Relaxed structures from a DFT study of the Sb vacancy at the intrinsic stacking fault on (111) in AlSb (F-43m)

They can include metastable forms, forms that only their symmetry keeps from distorting, and reference structures, such as a clean host or a free molecule. Many lattices were held, and may come from another functional. Learned potentials proposed many of the starting structures, and made any amorphous part.

A periodic cell with the fault and a point defect at one site (96 Al and 95 Sb atoms, charge +1), relaxed in r2SCAN:
191
Lattice="13.1117 -7.5701 0 0 15.1401 0 0 0 28.5801" pbc="T T T"
Al 12.832 7.405 0.525
Sb 6.578 -3.774 2.646
Sb 10.884 -3.764 2.625
Sb 4.43 0.04 2.637
Sb 8.775 0.041 2.647
Sb 2.253 3.809 2.637
Sb 6.582 3.796 2.642
Sb 10.971 3.858 2.615
Sb 0.025 7.578 2.646
Sb 4.427 7.571 2.646
Sb 8.829 7.566 2.615
Sb 2.186 11.301 2.625
Al 11.305 6.524 3.066
Al 8.791 2.582 3.541
Al 6.635 6.315 3.541
Al 6.619 -1.257 3.565
Al 10.949 -1.227 3.561
Al 4.42 2.548 3.594
Al 13.086 2.528 3.555
Al 2.224 6.354 3.565
Al 4.416 10.088 3.561
Al 8.736 10.063 3.555
Al 2.575 -1.478 3.7
Al 0.011 2.959 3.699
Sb 11.063 6.383 5.91
Sb 8.773 -5.033 6.223
Sb 6.603 -1.236 6.233
Sb 10.958 -1.246 6.231
Sb 4.434 2.555 6.25
Sb 8.797 2.559 6.209
Sb 2.235 6.33 6.233
Sb 6.619 6.332 6.209
Sb 0.032 10.107 6.223
Sb 4.404 10.107 6.231
Sb 2.208 -1.24 6.284
Sb 0.033 2.526 6.283
Al 8.879 5.122 6.989
Al 4.438 -2.518 7.138
Al 8.78 -2.516 7.13
Al 2.262 1.302 7.137
Al 6.623 1.29 7.129
Al 10.961 1.281 7.124
Al 0.042 5.095 7.137
Al 4.433 5.084 7.129
Al 13.087 5.071 7.08
Al 6.594 8.845 7.124
Al 10.939 8.792 7.08
Al 2.215 8.854 7.13
Sb 8.811 5.082 9.698
Sb 10.955 -6.31 9.761
Sb 4.4 -2.507 9.804
Sb 8.77 -2.513 9.799
Sb 2.213 1.274 9.802
Sb 6.597 1.28 9.796
Sb 10.954 1.276 9.795
Sb 0.033 5.057 9.804
Sb 4.411 5.066 9.796
Sb 2.212 8.845 9.798
Sb 6.586 8.842 9.795
Sb 0.017 12.636 9.761
Al 6.587 -3.778 10.7
Al 10.954 -3.788 10.681
Al 0.02 0.007 10.687
Al 4.407 0.02 10.697
Al 8.775 0.01 10.701
Al 2.225 3.8 10.697
Al 6.623 3.819 10.652
Al 10.95 3.806 10.681
Al 0.025 7.587 10.7
Al 4.4 7.587 10.701
Al 8.775 7.573 10.681
Al 2.201 11.373 10.681
Sb 6.587 3.798 13.348
Sb 6.571 -3.78 13.383
Sb 10.946 -3.787 13.37
Sb 0.017 0.005 13.372
Sb 4.39 0.008 13.38
Sb 8.759 0.002 13.384
Sb 2.206 3.791 13.381
Sb 10.939 3.794 13.369
Sb 0.016 7.574 13.383
Sb 4.386 7.578 13.384
Sb 8.759 7.57 13.369
Sb 2.197 11.366 13.369
Al 10.941 -6.309 14.278
Al 4.383 -2.518 14.284
Al 8.761 -2.524 14.281
Al 2.2 1.266 14.279
Al 6.575 1.276 14.273
Al 10.942 1.27 14.279
Al 0.015 5.048 14.284
Al 4.397 5.048 14.272
Al 8.757 5.051 14.288
Al 2.198 8.842 14.281
Al 6.575 8.833 14.279
Al 0.011 12.622 14.278
Sb 4.375 -2.526 16.973
Sb 8.749 -2.529 16.968
Sb 2.187 1.258 16.967
Sb 6.557 1.261 16.963
Sb 10.93 1.262 16.966
Sb 0.004 5.045 16.973
Sb 4.375 5.041 16.963
Sb 8.736 5.039 16.978
Sb 2.189 8.834 16.968
Sb 6.562 8.827 16.966
Sb 10.929 8.825 16.965
Sb 0 12.615 16.965
Al 10.932 -3.794 17.866
Al 4.372 -0.001 17.866
Al 8.743 -0.003 17.856
Al 2.189 3.779 17.866
Al 6.547 3.775 17.879
Al 10.927 3.783 17.866
Al 0.003 7.572 17.865
Al 4.373 7.565 17.856
Al 8.744 7.564 17.866
Al 6.563 11.349 17.865
Al 2.184 11.357 17.867
Al 0.001 15.136 17.863
Sb 10.922 -3.803 20.545
Sb 4.358 -0.011 20.547
Sb 8.731 -0.01 20.532
Sb 13.102 0 20.544
Sb 2.174 3.773 20.547
Sb 10.912 3.776 20.544
Sb 4.36 7.56 20.532
Sb 8.73 7.555 20.544
Sb 13.101 7.559 20.542
Sb 6.555 11.34 20.544
Sb 2.171 11.354 20.546
Sb 6.521 3.76 20.564
Al 13.106 -5.064 21.445
Al 6.547 -1.274 21.425
Al 10.917 -1.275 21.417
Al 8.722 2.511 21.428
Al 13.098 2.524 21.445
Al 2.174 6.3 21.425
Al 6.54 6.291 21.428
Al 10.916 6.298 21.434
Al 4.358 10.085 21.417
Al 8.739 10.074 21.445
Al 2.171 13.875 21.445
Al 4.331 2.496 21.482
Sb 13.093 -5.072 24.134
Sb 6.538 -1.278 24.104
Sb 10.908 -1.283 24.094
Sb 8.709 2.505 24.105
Sb 13.086 2.529 24.132
Sb 2.166 6.294 24.104
Sb 6.527 6.283 24.105
Sb 10.903 6.29 24.116
Sb 4.347 10.081 24.094
Sb 8.737 10.062 24.132
Sb 2.158 13.869 24.134
Sb 4.288 2.471 24.184
Al 8.723 -2.544 24.985
Al 13.092 -2.539 24.988
Al 6.522 1.244 24.998
Al 10.899 1.24 24.975
Al 4.342 5.019 24.998
Al 8.715 5.027 24.996
Al 13.085 5.059 25.039
Al 2.162 8.82 24.986
Al 6.527 8.813 24.975
Al 10.927 8.796 25.038
Al 4.351 12.601 24.988
Al 2.092 1.204 25.15
Sb 10.884 1.211 27.648
Sb 6.495 8.813 27.648
Sb 8.717 -2.551 27.666
Sb 13.097 -2.54 27.668
Sb 6.505 1.241 27.676
Sb 4.331 5.007 27.676
Sb 8.726 5.033 27.671
Sb 13.062 5.064 27.738
Sb 2.153 8.818 27.666
Sb 10.92 8.773 27.737
Sb 4.353 12.605 27.668
Sb 1.953 1.123 27.895
Al 10.914 -3.816 28.519
Al 4.295 -0.008 28.536
Al 8.7 -0.029 28.55
Al 13.083 -0.015 28.546
Al 2.145 3.717 28.536
Al 10.905 3.72 28.533
Al 6.541 3.772 28.543
Al 4.329 7.542 28.55
Al 8.678 7.577 28.534
Al 6.532 11.33 28.546
Al 2.157 11.353 28.519

A periodic cell with the fault and a point defect at one site (96 Al and 95 Sb atoms, charge +1), relaxed in r2SCAN:
191
Lattice="13.1117 -7.5701 0 0 15.1401 0 0 0 28.5801" pbc="T T T"
Sb 0.049 0.03 2.586
Sb 4.337 0.023 2.632
Sb 2.187 3.743 2.622
Sb 6.551 -3.784 2.66
Sb 10.925 -3.78 2.663
Sb 8.742 0.011 2.659
Sb 6.567 3.792 2.665
Sb 10.941 3.791 2.657
Sb -0.001 7.566 2.659
Sb 4.379 7.565 2.659
Sb 8.752 7.581 2.656
Sb 2.189 11.352 2.663
Al 6.553 -1.254 3.525
Al 2.189 6.299 3.521
Al 10.953 6.325 3.509
Al 8.742 -5.039 3.559
Al 13.107 -5.046 3.554
Al 10.924 -1.26 3.56
Al 4.383 2.534 3.557
Al 8.752 2.533 3.559
Al 6.569 6.314 3.559
Al 0.007 10.091 3.559
Al 4.37 10.09 3.559
Al 2.18 13.875 3.554
Sb 8.74 -5.042 6.23
Sb 2.187 -1.257 6.225
Sb 6.544 -1.25 6.206
Sb 10.925 -1.257 6.231
Sb 0.003 2.524 6.225
Sb 4.372 2.526 6.227
Sb 8.749 2.53 6.23
Sb 2.188 6.293 6.203
Sb 6.564 6.314 6.23
Sb 10.948 6.322 6.194
Sb 0.003 10.092 6.23
Sb 4.373 10.092 6.23
Al 10.929 -6.305 7.117
Al 4.371 -2.522 7.117
Al 8.734 -2.515 7.111
Al 2.187 1.265 7.122
Al 6.56 1.268 7.117
Al 10.93 1.265 7.129
Al 0.001 5.048 7.117
Al 4.376 5.05 7.118
Al 8.759 5.059 7.106
Al 2.188 8.822 7.11
Al 6.558 8.835 7.129
Al 0.003 12.619 7.117
Sb 10.928 -6.307 9.792
Sb 4.373 -2.521 9.791
Sb 8.737 -2.518 9.788
Sb 2.187 1.264 9.795
Sb 6.558 1.264 9.791
Sb 10.928 1.264 9.802
Sb 0.002 5.049 9.792
Sb 4.372 5.05 9.792
Sb 8.75 5.053 9.784
Sb 2.187 8.827 9.787
Sb 6.558 8.834 9.802
Sb 0.001 12.62 9.792
Al 6.557 -3.781 10.697
Al 10.925 -3.781 10.686
Al 0.002 0.002 10.694
Al 4.373 0.003 10.693
Al 8.742 0.002 10.696
Al 2.187 3.788 10.693
Al 6.562 3.79 10.684
Al 10.929 3.789 10.696
Al 0.003 7.571 10.697
Al 4.371 7.572 10.696
Al 8.745 7.572 10.696
Al 2.187 11.354 10.685
Sb 6.557 -3.781 13.385
Sb 10.927 -3.784 13.376
Sb 0 0.001 13.381
Sb 4.372 0.001 13.381
Sb 8.74 0 13.384
Sb 2.186 3.787 13.381
Sb 6.557 3.787 13.375
Sb 10.926 3.789 13.384
Sb 0.003 7.571 13.385
Sb 4.368 7.571 13.384
Sb 8.743 7.569 13.384
Sb 2.186 11.356 13.376
Al 10.927 -6.306 14.282
Al 4.369 -2.522 14.282
Al 8.745 -2.524 14.287
Al 2.186 1.263 14.28
Al 6.555 1.265 14.282
Al 10.927 1.263 14.279
Al 0 5.046 14.282
Al 4.372 5.046 14.282
Al 8.737 5.046 14.288
Al 2.185 8.837 14.287
Al 6.556 8.833 14.279
Al 0.002 12.618 14.282
Sb 10.927 -6.309 16.973
Sb 4.371 -2.52 16.973
Sb 8.751 -2.528 16.978
Sb 2.185 1.262 16.97
Sb 6.555 1.262 16.973
Sb 10.927 1.263 16.967
Sb 0.002 5.046 16.973
Sb 4.369 5.047 16.973
Sb 8.731 5.041 16.98
Sb 2.185 8.844 16.979
Sb 6.556 8.832 16.967
Sb 0 12.619 16.973
Al 6.558 -3.785 17.859
Al 10.938 -3.791 17.88
Al 0.002 0.002 17.865
Al 4.369 0.003 17.866
Al 8.743 -0.001 17.859
Al 2.186 3.783 17.866
Al 6.544 3.779 17.882
Al 10.924 3.785 17.86
Al 0.001 7.573 17.859
Al 4.37 7.573 17.859
Al 8.739 7.569 17.86
Al 2.185 11.369 17.88
Sb 6.558 -3.786 20.536
Sb 4.37 0 20.55
Sb 8.743 -0.002 20.536
Sb 2.184 3.785 20.55
Sb 10.922 3.784 20.538
Sb 0 7.573 20.537
Sb 4.369 7.573 20.536
Sb 8.737 7.567 20.538
Sb 13.11 7.569 20.548
Sb 10.944 -3.796 20.567
Sb 6.532 3.772 20.572
Sb 2.184 11.378 20.569
Al 6.559 -1.264 21.424
Al 10.929 -1.262 21.425
Al 8.738 2.52 21.427
Al 13.109 2.526 21.426
Al 2.184 6.313 21.425
Al 6.551 6.307 21.427
Al 10.921 6.306 21.427
Al 4.371 10.096 21.425
Al 8.741 10.09 21.426
Al 2.184 -1.229 21.465
Al 0.026 2.507 21.463
Al 4.339 2.506 21.473
Sb 6.556 -1.262 24.102
Sb 10.923 -1.26 24.103
Sb 8.739 2.524 24.105
Sb 13.109 2.521 24.104
Sb 2.184 6.309 24.103
Sb 6.554 6.307 24.105
Sb 10.926 6.308 24.104
Sb 4.369 10.092 24.104
Sb 8.736 10.093 24.104
Sb 2.181 -1.22 24.176
Sb 0.029 2.503 24.173
Sb 4.318 2.495 24.187
Al 8.74 -2.524 24.989
Al 13.108 -2.521 24.981
Al 6.552 1.263 24.982
Al 10.924 1.262 24.995
Al 4.37 5.044 24.984
Al 8.741 5.048 24.989
Al 2.183 8.832 24.989
Al 6.553 8.83 24.995
Al 10.92 8.834 24.987
Al -0.001 12.612 24.987
Al 4.369 12.616 24.98
Al 2.162 1.255 25.25
Sb 10.979 -6.294 27.659
Sb 13.11 -2.556 27.655
Sb 8.736 -2.517 27.666
Sb 6.528 1.282 27.657
Sb 10.932 1.269 27.672
Sb 4.366 5.007 27.658
Sb 8.75 5.053 27.666
Sb 2.188 8.825 27.666
Sb 6.563 8.83 27.671
Sb 4.341 12.627 27.655
Sb 0.038 12.66 27.66
Al 4.364 -0.002 28.546
Al 0.126 0.078 28.477
Al 2.177 3.744 28.53
Al 6.552 -3.773 28.573
Al 10.916 -3.781 28.573
Al 8.731 0.002 28.573
Al 6.568 3.795 28.577
Al 10.945 3.813 28.57
Al 0.011 7.559 28.572
Al 4.364 7.557 28.572
Al 8.773 7.573 28.569
Al 2.18 11.345 28.573
